Relaxed point defects in NaBiO3 (R-3)

Each is one defect in a periodic cell, named by the atoms that it adds and removes. Nearby atoms may have rearranged, and its site needn't be the most stable one. Unless it was free, the lattice is the bulk crystal's, which may come from another functional.

One interstitial Na atom (Bi26Na27O78, charge +1), loosely relaxed in r2SCAN+rVV10:
131
Lattice="-2.7854 11.257 5.2345 11.1416 -3.2163 5.2345 8.3562 8.0407 -5.2345" pbc="T T T"
Bi 8.358 8.046 -2.786
O 10.432 11.372 -1.484
O 4.622 4.57 -1.377
O 10.183 4.571 -1.425
O 7.676 6.526 -1.418
O 13.224 6.525 -1.414
O 4.439 8.212 -1.411
O 10.016 8.217 -1.418
O 7.384 9.397 -1.422
O 7.241 13.031 -1.424
Na 2.793 1.588 -0.431
Na 11.13 6.44 -0.427
Na 16.712 6.432 -0.428
Na 5.585 6.453 -0.438
Na 8.361 11.248 -0.438
Na 5.582 16.089 -0.428
Na 11.14 12.889 0.117
Na 5.595 3.214 0.438
Na 11.128 3.21 0.437
Na 8.358 8.04 0.425
Na 13.936 8.032 0.429
Na 2.776 8.064 0.433
Na 5.56 12.86 0.429
O 3.756 0.244 1.428
O 1.13 1.439 1.413
O 6.701 1.44 1.418
O 3.485 3.108 1.381
O 9.043 3.126 1.423
O 0.949 5.08 1.377
O 6.551 5.088 1.404
O 12.118 5.068 1.42
O 17.684 5.075 1.422
O 3.925 6.288 1.375
O 9.487 6.275 1.422
O 15.053 6.256 1.418
O 11.842 7.946 1.413
O 17.393 7.947 1.417
O 6.268 7.964 1.416
O 3.757 9.91 1.418
O 9.323 9.896 1.436
O 14.886 9.901 1.424
O 6.704 11.103 1.423
O 3.466 12.783 1.423
O 6.533 14.719 1.412
O 3.903 15.916 1.423
O 9.483 15.92 1.429
O 6.263 17.595 1.425
O 12.269 1.474 1.493
O 14.64 3.105 1.487
O 12.217 11.168 1.463
O 9.136 12.782 1.459
O 12.073 14.643 1.459
Bi 2.786 4.826 2.35
Bi 8.354 4.825 2.448
Bi 0.002 9.648 2.447
Bi 5.561 9.644 2.448
Bi 11.145 9.621 2.443
Bi 16.721 9.642 2.449
Bi 8.332 14.484 2.441
Bi 13.949 14.487 2.441
Bi 5.57 0.012 2.451
Bi 11.137 0.001 2.469
Bi 13.929 4.818 2.461
Bi 2.788 14.472 2.47
Na 11.142 12.862 2.621
Bi 2.783 1.616 2.776
Bi 8.356 1.607 2.788
Bi -0.003 6.437 2.763
Bi 5.575 6.434 2.765
Bi 11.14 6.421 2.784
Bi 16.711 6.428 2.786
Bi 8.335 11.241 2.793
Bi 13.952 11.244 2.794
Bi 2.783 11.261 2.786
Bi 5.563 16.088 2.785
Bi 11.139 16.108 2.79
Bi 13.926 1.609 2.885
O 4.442 4.964 3.743
O 1.843 6.2 3.737
O 10.446 -1.53 3.818
O 7.223 0.157 3.812
O 10.159 1.345 3.832
O 4.593 1.364 3.817
O 7.665 3.306 3.812
O 10.01 4.991 3.817
O 7.379 6.178 3.81
O 12.954 6.189 3.808
O -0.681 8.126 3.809
O 4.88 8.122 3.811
O 10.45 8.139 3.812
O 16.021 8.135 3.81
O 1.659 9.815 3.812
O 7.231 9.8 3.822
O 12.801 9.806 3.804
O -0.972 10.999 3.815
O 4.607 11.004 3.809
O 15.752 11.012 3.822
O 10.21 11.085 3.776
O 13.15 12.947 3.776
O 2.108 12.953 3.83
O 7.665 12.957 3.802
O 4.461 14.636 3.816
O 10.067 14.561 3.772
O 15.58 14.628 3.81
O 12.96 15.831 3.799
O 12.787 0.147 3.86
O 13.229 3.326 3.856
Na 5.576 3.227 4.798
Na 11.119 3.218 4.796
Na 2.78 8.049 4.792
Na 8.356 8.029 4.81
Na 13.929 8.039 4.808
Na 5.572 12.864 4.808
Na 11.139 12.871 5.119
Na 11.128 -0.018 5.675
Na 8.354 4.828 5.659
Na 11.151 9.649 5.675
Na -0.002 9.651 5.661
Na 5.568 9.663 5.662
Na 13.927 14.479 5.671
O 11.816 4.74 6.637
O 6.694 7.89 6.648
O 9.467 3.054 6.652
O 6.263 4.731 6.667
O 9.319 6.687 6.659
O 12.267 7.878 6.655
O 3.474 9.551 6.657
O 9.047 9.57 6.658
O 6.547 11.513 6.659
O 12.084 11.494 6.73
Bi 8.365 8.047 8.02

Na in place of one Bi atom (Bi25Na27O78, charge -4), loosely relaxed in r2SCAN+rVV10:
130
Lattice="-2.7854 11.257 5.2345 11.1416 -3.2163 5.2345 8.3562 8.0407 -5.2345" pbc="T T T"
Na 8.367 8.045 -2.854
Bi 8.362 4.982 -2.474
Bi 5.713 9.578 -2.471
Bi 11.021 9.58 -2.465
O 10.204 4.541 -1.403
O 4.6 4.573 -1.435
O 13.256 6.522 -1.434
O 4.409 8.205 -1.4
O 10.482 11.395 -1.394
O 7.237 13.045 -1.431
O 7.628 6.392 -1.262
O 10.166 8.234 -1.259
O 7.303 9.508 -1.26
Na 2.817 1.654 -0.382
Na 5.585 6.446 -0.44
Na 11.143 6.435 -0.444
Na 16.674 6.436 -0.383
Na 8.367 11.254 -0.443
Na 5.601 16.047 -0.389
Na 8.365 8.044 0.157
Na 5.624 3.226 0.377
Na 11.168 3.24 0.403
Na 2.797 8.016 0.402
Na 13.918 8.081 0.376
Na 5.554 12.839 0.38
Na 11.126 12.882 0.409
O 3.803 0.233 1.344
O 1.268 1.58 1.317
O 17.524 5.135 1.311
O 17.41 8.005 1.342
O 3.877 15.896 1.338
O 6.298 17.434 1.307
O 6.746 1.441 1.366
O 9.071 3.147 1.413
O 14.615 3.14 1.391
O 0.993 5.085 1.393
O 12.111 5.069 1.446
O 3.916 6.289 1.446
O 9.489 6.305 1.441
O 6.299 7.945 1.443
O 0.696 7.954 1.387
O 3.765 9.879 1.416
O 9.307 9.887 1.441
O 14.893 9.946 1.368
O 12.253 11.108 1.413
O 3.449 12.748 1.365
O 9.068 12.778 1.445
O 9.488 15.911 1.391
O 3.644 3.158 1.494
O 6.518 5.055 1.465
O 14.964 6.393 1.484
O 11.883 7.942 1.463
O 6.695 11.144 1.462
O 6.497 14.59 1.48
Bi 5.545 0.033 2.416
Bi 11.159 0.011 2.424
Bi 8.358 4.843 2.434
Bi 13.972 4.871 2.447
Bi 0.006 9.642 2.426
Bi 11.141 9.64 2.431
Bi 16.712 9.61 2.419
Bi 5.593 9.656 2.432
Bi 2.834 14.492 2.416
Bi 8.309 14.49 2.446
Bi 13.926 14.484 2.425
Bi 2.813 4.778 2.45
Bi 8.36 1.612 2.752
Bi 13.948 1.628 2.758
Bi 0.015 6.418 2.759
Bi 5.567 6.449 2.803
Bi 11.15 6.422 2.8
Bi 2.792 11.266 2.753
Bi 8.378 11.269 2.8
Bi 13.938 11.258 2.753
Bi 11.13 16.091 2.759
O 4.623 1.385 3.741
O 16.005 8.131 3.74
O 4.469 14.616 3.735
O 10.422 -1.504 3.763
O 7.245 0.16 3.769
O 12.807 0.176 3.781
O 10.181 1.373 3.776
O 7.665 3.31 3.79
O 13.212 3.308 3.772
O 10.002 4.977 3.82
O 1.837 6.214 3.774
O 7.399 6.192 3.821
O -0.673 8.132 3.782
O 10.456 8.135 3.82
O 4.888 8.166 3.822
O 1.675 9.809 3.778
O 7.241 9.813 3.82
O 12.814 9.808 3.789
O -0.936 11.039 3.764
O 4.611 11.021 3.789
O 10.204 10.999 3.818
O 15.751 11.018 3.771
O 2.094 12.957 3.771
O 13.234 12.955 3.776
O 10.041 14.615 3.773
O 15.605 14.603 3.763
O 12.959 15.829 3.781
O 4.452 5.052 3.87
O 12.919 6.156 3.865
O 7.722 12.934 3.864
Na 5.535 3.218 4.752
Na 11.142 3.207 4.798
Na 8.369 8.048 4.802
Na 13.958 8.009 4.755
Na 2.781 8.055 4.798
Na 5.595 12.909 4.753
Na 11.163 12.872 4.798
Na 11.17 9.649 5.649
Na 5.573 9.675 5.65
Na 11.151 -0.06 5.679
Na 8.346 4.814 5.652
Na -0.054 9.68 5.687
Na 13.988 14.513 5.681
O 6.251 4.751 6.619
O 3.763 6.692 6.621
O 9.32 6.682 6.641
O 6.705 7.897 6.639
O 12.271 7.862 6.619
O 9.065 9.556 6.639
O 6.567 11.522 6.617
O 9.491 12.709 6.621
O 9.479 3.073 6.654
O 3.5 9.566 6.65
O 12.111 11.496 6.652
Bi 8.363 8.046 8.019

One Na vacancy (Bi26Na25O78, charge -1), loosely relaxed in r2SCAN+rVV10:
129
Lattice="-2.7854 11.257 5.2345 11.1416 -3.2163 5.2345 8.3562 8.0407 -5.2345" pbc="T T T"
Bi 8.354 8.042 -2.693
O 4.616 4.59 -1.417
O 10.17 4.569 -1.423
O 7.633 6.478 -1.435
O 13.209 6.53 -1.418
O 4.439 8.203 -1.424
O 10.069 8.2 -1.437
O 7.36 9.45 -1.438
O 10.454 11.349 -1.424
O 7.232 13.003 -1.417
Na 2.777 1.604 -0.426
Na 16.717 6.43 -0.425
Na 5.632 6.48 -0.386
Na 11.06 6.469 -0.384
Na 8.371 11.178 -0.393
Na 5.569 16.089 -0.424
Na 5.574 3.217 0.43
Na 11.135 3.224 0.437
Na 2.789 8.039 0.438
Na 13.922 8.046 0.429
Na 5.564 12.861 0.429
Na 11.133 12.861 0.439
O 3.775 0.263 1.399
O 1.11 1.434 1.434
O 6.699 1.442 1.42
O 12.268 1.454 1.437
O 3.475 3.133 1.41
O 9.041 3.124 1.428
O 14.619 3.124 1.434
O 0.963 5.073 1.434
O 12.12 5.068 1.432
O 17.698 5.072 1.435
O 9.515 6.233 1.43
O 3.896 6.265 1.432
O 15.044 6.269 1.411
O 0.691 7.944 1.438
O 6.204 7.94 1.429
O 17.38 7.965 1.4
O 3.748 9.904 1.427
O 9.34 9.948 1.427
O 14.894 9.908 1.421
O 12.268 11.095 1.429
O 3.466 12.774 1.421
O 9.044 12.789 1.43
O 6.541 14.721 1.412
O 12.1 14.725 1.438
O 3.908 15.898 1.401
O 9.479 15.923 1.433
O 6.254 17.619 1.435
O 6.518 5.052 1.456
O 11.863 7.946 1.458
O 6.681 11.125 1.455
Bi 5.579 9.642 2.45
Bi 5.567 0.006 2.456
Bi 11.139 0.005 2.456
Bi 2.788 4.823 2.459
Bi 8.353 4.841 2.451
Bi 13.924 4.83 2.458
Bi 0 9.646 2.457
Bi 11.125 9.641 2.451
Bi 16.705 9.644 2.456
Bi 2.79 14.474 2.455
Bi 8.349 14.469 2.458
Bi 13.919 14.473 2.457
Bi 2.782 1.61 2.764
Bi 8.351 1.62 2.79
Bi 13.934 1.61 2.802
Bi -0.006 6.423 2.803
Bi 5.566 6.441 2.8
Bi 11.133 6.426 2.8
Bi 16.708 6.431 2.766
Bi 2.791 11.254 2.79
Bi 8.362 11.253 2.795
Bi 13.917 11.252 2.79
Bi 5.572 16.084 2.767
Bi 11.13 16.088 2.803
O 10.45 -1.516 3.817
O 7.231 0.16 3.815
O 12.799 0.161 3.823
O 4.605 1.372 3.802
O 10.169 1.354 3.823
O 7.664 3.309 3.82
O 13.23 3.303 3.822
O 4.437 4.996 3.832
O 10.011 4.977 3.84
O 1.813 6.186 3.823
O 7.379 6.177 3.835
O 12.95 6.171 3.831
O -0.694 8.13 3.824
O 4.87 8.137 3.84
O 10.457 8.128 3.835
O 16.002 8.128 3.803
O 1.654 9.813 3.824
O 7.225 9.818 3.832
O 12.796 9.811 3.82
O -0.972 11.004 3.818
O 4.598 11.005 3.82
O 10.177 11.007 3.839
O 15.741 11.01 3.815
O 2.089 12.955 3.815
O 7.674 12.953 3.828
O 13.236 12.957 3.824
O 4.453 14.624 3.804
O 10.017 14.631 3.823
O 15.582 14.636 3.817
O 12.954 15.832 3.824
Na 5.566 3.224 4.808
Na 11.138 3.209 4.82
Na 2.779 8.045 4.82
Na 8.354 8.042 4.802
Na 13.917 8.035 4.807
Na 5.577 12.863 4.806
Na 11.144 12.866 4.819
Na 11.136 -0.012 5.681
Na 8.352 4.821 5.669
Na -0.011 9.658 5.682
Na 5.566 9.653 5.668
Na 11.142 9.65 5.67
Na 13.936 14.478 5.681
O 9.477 3.059 6.673
O 6.259 4.738 6.666
O 9.321 6.681 6.665
O 6.691 7.882 6.665
O 12.262 7.879 6.666
O 3.478 9.557 6.674
O 9.046 9.56 6.665
O 6.538 11.508 6.665
O 12.106 11.505 6.673
Bi 8.353 8.041 8.027

One interstitial O atom (Bi26Na26O79, charge -2), relaxed in r2SCAN+rVV10:
131
Lattice="-2.7854 11.257 5.2345 11.1416 -3.2163 5.2345 8.3562 8.0407 -5.2345" pbc="T T T"
Bi 8.343 8.061 -2.795
Bi 8.322 4.852 -2.439
O 4.465 8.176 -1.451
O 4.585 4.582 -1.429
O 10.155 4.609 -1.441
O 7.644 6.548 -1.416
O 13.244 6.537 -1.419
O 10.012 8.201 -1.438
O 7.378 9.394 -1.427
O 10.444 11.346 -1.416
O 7.251 13.007 -1.439
Na 2.777 1.612 -0.42
Na 5.558 6.429 -0.413
Na 16.684 6.449 -0.422
Na 11.143 6.458 -0.413
Na 8.324 11.216 -0.396
Na 5.533 16.066 -0.421
Na 5.569 3.218 0.425
Na 11.149 3.233 0.4
Na 8.34 8.009 0.431
Na 2.807 8.058 0.423
Na 5.628 12.87 0.443
Na 13.838 8.134 0.459
Na 11.066 12.763 0.549
O 8.67 12.91 1.17
O 12.505 10.782 1.253
O 3.751 0.253 1.419
O 6.699 1.447 1.41
O 12.24 1.449 1.429
O 1.126 1.466 1.421
O 3.481 3.13 1.43
O 9.043 3.124 1.405
O 14.59 3.131 1.394
O 0.994 5.08 1.432
O 6.54 5.07 1.437
O 12.12 5.099 1.399
O 17.666 5.073 1.413
O 3.916 6.264 1.42
O 9.489 6.259 1.393
O 15.043 6.299 1.411
O 17.447 7.933 1.428
O 0.715 7.962 1.446
O 6.239 7.951 1.405
O 3.759 9.917 1.427
O 15.002 9.878 1.38
O 6.711 11.115 1.424
O 3.479 12.784 1.428
O 12.098 14.728 1.41
O 6.464 14.803 1.417
O 3.86 15.962 1.442
O 9.473 15.971 1.426
O 6.233 17.628 1.416
O 11.772 8.031 1.474
O 9.24 9.789 1.461
Bi 5.577 -0.002 2.442
Bi 8.377 4.842 2.443
Bi 13.926 4.832 2.434
Bi 16.752 9.647 2.442
Bi 5.598 9.691 2.444
Bi 2.77 14.478 2.444
Bi 8.315 14.499 2.403
Bi 13.915 14.455 2.435
Bi 11.136 -0.012 2.468
Bi 2.806 4.831 2.474
Bi -0.008 9.644 2.482
Bi 11.056 9.775 2.569
O 10.58 11.888 2.573
Bi 13.932 11.224 2.719
Bi 2.787 1.613 2.788
Bi 8.362 1.62 2.776
Bi 13.914 1.615 2.766
Bi 0.021 6.434 2.797
Bi 16.703 6.438 2.776
Bi 5.584 6.461 2.791
Bi 11.165 6.471 2.775
Bi 2.784 11.256 2.799
Bi 8.469 11.298 2.793
Bi 11.129 16.073 2.792
O 7.23 0.184 3.81
O 12.802 0.174 3.825
O 4.616 1.37 3.783
O 10.174 1.367 3.818
O 7.68 3.319 3.803
O 13.243 3.308 3.807
O 4.467 4.993 3.818
O 10.045 4.962 3.776
O 1.836 6.193 3.822
O 7.419 6.225 3.801
O 13.003 6.167 3.804
O -0.696 8.114 3.836
O 4.847 8.139 3.793
O 16.028 8.13 3.812
O 1.647 9.814 3.841
O 7.13 9.897 3.825
O 4.559 11.025 3.839
O 15.737 10.993 3.789
O 13.267 12.937 3.785
O 2.061 12.967 3.802
O 7.699 12.998 3.804
O 4.426 14.64 3.819
O 15.565 14.618 3.836
O 9.98 14.656 3.804
O 12.957 15.833 3.802
O 10.43 -1.51 3.859
O 10.552 8.044 3.915
O 12.767 9.913 3.892
O -0.975 10.989 3.862
O 9.686 10.358 4.266
Na 11.056 12.68 4.674
Na 5.605 3.224 4.766
Na 11.161 3.228 4.811
Na 2.781 8.042 4.824
Na 13.909 8.076 4.798
Na 8.432 8.234 4.773
Na 5.604 12.854 4.784
Na 8.387 4.85 5.643
Na 5.57 9.638 5.64
Na 13.884 14.475 5.635
Na 11.159 0.019 5.664
Na -0.021 9.657 5.676
Na 11.159 9.579 5.756
O 6.291 4.744 6.629
O 9.524 3.071 6.654
O 9.32 6.675 6.703
O 6.695 7.881 6.682
O 12.276 7.857 6.68
O 3.488 9.556 6.664
O 6.537 11.491 6.672
O 12.09 11.507 6.653
O 9.072 9.522 6.761
Bi 8.336 8.027 8.077
